Relaxed crystal structures

LiCrO3 (R3c), relaxed in r2SCAN:
{"group": "R3c", "cell": {"a": 4.897, "c": 13.2}, "sites": [["Li", "6a", 0, 0, 0.285], ["Cr", "6a", 0, 0, 0.0062], ["O", "18b", 0.0449, 0.3325, 0.061]]}

LiLaV2O6 (Cmmm), relaxed in r2SCAN:
{"group": "Cmmm", "cell": {"a": 7.591, "b": 7.752, "c": 3.772}, "sites": [["Li", "2a", 0, 0, 0], ["La", "2c", 0.5, 0, 0.5], ["V", "4e", 0.25, 0.25, 0], ["O", "4f", 0.25, 0.25, 0.5], ["O", "4g", 0.2623, 0, 0], ["O", "4i", 0, 0.2526, 0]]}

LiYV2O6 (P42/nmc), relaxed in r2SCAN:
{"group": "P4_2/nmc", "origin": 2, "cell": {"a": 7.36, "c": 7.396}, "sites": [["Y", "4d", 0.25, 0.25, 0.2205], ["Li", "2a", 0.75, 0.25, 0.75], ["Li", "2b", 0.75, 0.25, 0.25], ["V", "8e", 0, 0, 0], ["O", "8g", 0.25, 0.0616, 0.9649], ["O", "8g", 0.25, 0.5376, 0.5652], ["O", "8f", 0.4507, 0.5493, 0.25]]}

Li3La2V4O12 (Cmmm), relaxed in r2SCAN:
{"group": "Cmmm", "cell": {"a": 7.877, "b": 7.674, "c": 7.575}, "sites": [["La", "4g", 0.2402, 0, 0], ["Li", "4f", 0.25, 0.25, 0.5], ["Li", "2d", 0, 0, 0.5], ["V", "8n", 0, 0.2583, 0.2523], ["O", "4i", 0, 0.2418, 0], ["O", "4j", 0, 0.2505, 0.5], ["O", "4k", 0, 0, 0.2444], ["O", "4l", 0, 0.5, 0.2302], ["O", "8m", 0.25, 0.25, 0.2389]]}

Li2LaV2O6 (P4/mmm), relaxed in r2SCAN:
{"group": "P4/mmm", "cell": {"a": 3.871, "c": 7.808}, "sites": [["La", "1a", 0, 0, 0], ["Li", "2e", 0, 0.5, 0.5], ["V", "2h", 0.5, 0.5, 0.2469], ["O", "1c", 0.5, 0.5, 0], ["O", "1d", 0.5, 0.5, 0.5], ["O", "4i", 0, 0.5, 0.2403]]}

Li4SrLa3V6O18 (P4/mmm), relaxed in r2SCAN:
{"group": "P4/mmm", "cell": {"a": 3.911, "c": 22.928}, "sites": [["Sr", "1a", 0, 0, 0], ["La", "2g", 0, 0, 0.1686], ["La", "1b", 0, 0, 0.5], ["Li", "4i", 0, 0.5, 0.3335], ["V", "2h", 0.5, 0.5, 0.082], ["V", "2h", 0.5, 0.5, 0.2484], ["V", "2h", 0.5, 0.5, 0.4181], ["O", "1c", 0.5, 0.5, 0], ["O", "2h", 0.5, 0.5, 0.1656], ["O", "2h", 0.5, 0.5, 0.3335], ["O", "1d", 0.5, 0.5, 0.5], ["O", "4i", 0, 0.5, 0.0858], ["O", "4i", 0, 0.5, 0.2462], ["O", "4i", 0, 0.5, 0.4204]]}

Li3La2V4O12 (P42/mmc), relaxed in r2SCAN:
{"group": "P4_2/mmc", "cell": {"a": 7.739, "c": 7.631}, "sites": [["La", "2b", 0.5, 0.5, 0], ["La", "2c", 0, 0.5, 0], ["Li", "2e", 0, 0, 0.25], ["Li", "4j", 0.2985, 0, 0], ["V", "8n", 0.2495, 0.2495, 0.25], ["O", "8o", 0, 0.2536, 0.2442], ["O", "8p", 0.5, 0.2576, 0.2706], ["O", "8q", 0.2624, 0.2478, 0]]}

Li6SrLa4V8O24 (P2), relaxed in r2SCAN:
{"group": "P2", "cell": {"a": 7.724, "b": 7.735, "c": 7.799, "beta": 90.1}, "sites": [["Li", "1a", 0, 0, 0], ["Li", "1a", 0, 0.3721, 0], ["Li", "2e", 0.1976, 0.6918, 0.998], ["Li", "2e", 0.4989, 0.7015, 0.8317], ["Sr", "1d", 0.5, 0.6826, 0.5], ["La", "1b", 0, 0.19, 0.5], ["La", "1b", 0, 0.6838, 0.5], ["La", "1c", 0.5, 0.1914, 0], ["La", "1d", 0.5, 0.1862, 0.5], ["V", "2e", 0.2449, 0.9427, 0.7506], ["V", "2e", 0.2469, 0.9429, 0.2489], ["V", "2e", 0.2493, 0.4397, 0.2471], ["V", "2e", 0.2515, 0.4393, 0.755], ["O", "2e", 0.0011, 0.4211, 0.2749], ["O", "2e", 0.0071, 0.9615, 0.7614], ["O", "2e", 0.2217, 0.9428, 0.4983], ["O", "2e", 0.2324, 0.438, 0.993], ["O", "2e", 0.2385, 0.6908, 0.2496], ["O", "2e", 0.2398, 0.6907, 0.7486], ["O", "2e", 0.265, 0.4391, 0.5054], ["O", "2e", 0.2658, 0.9397, 0.0008], ["O", "2e", 0.2762, 0.1907, 0.2564], ["O", "2e", 0.2818, 0.191, 0.742], ["O", "2e", 0.4948, 0.9269, 0.7258], ["O", "2e", 0.4987, 0.4578, 0.2303]]}

Li2AcV2O6 (P4/mmm), relaxed in r2SCAN:
{"group": "P4/mmm", "cell": {"a": 3.906, "c": 7.871}, "sites": [["Ac", "1a", 0, 0, 0], ["Li", "2e", 0, 0.5, 0.5], ["V", "2h", 0.5, 0.5, 0.2504], ["O", "1c", 0.5, 0.5, 0], ["O", "1d", 0.5, 0.5, 0.5], ["O", "4i", 0, 0.5, 0.245]]}

Li2AcV2O6 (Pmma), relaxed in r2SCAN:
{"group": "Pmma", "cell": {"a": 5.505, "b": 3.967, "c": 11.026}, "sites": [["Ac", "2e", 0.25, 0, 0.6283], ["Li", "2a", 0, 0, 0], ["Li", "2f", 0.25, 0.5, 0.129], ["V", "2f", 0.25, 0.5, 0.8706], ["V", "2f", 0.25, 0.5, 0.3708], ["O", "2e", 0.25, 0, 0.8774], ["O", "2e", 0.25, 0, 0.3872], ["O", "2b", 0, 0.5, 0], ["O", "2d", 0, 0.5, 0.5], ["O", "4j", 0.9981, 0.5, 0.2543]]}

Li2AcV2O6 (I4/mmm), relaxed in r2SCAN:
{"group": "I4/mmm", "cell": {"a": 3.84, "c": 18.004}, "sites": [["Ac", "2b", 0, 0, 0.5], ["Li", "4d", 0, 0.5, 0.25], ["V", "4e", 0, 0, 0.1211], ["O", "4e", 0, 0, 0.2171], ["O", "8g", 0, 0.5, 0.0948]]}
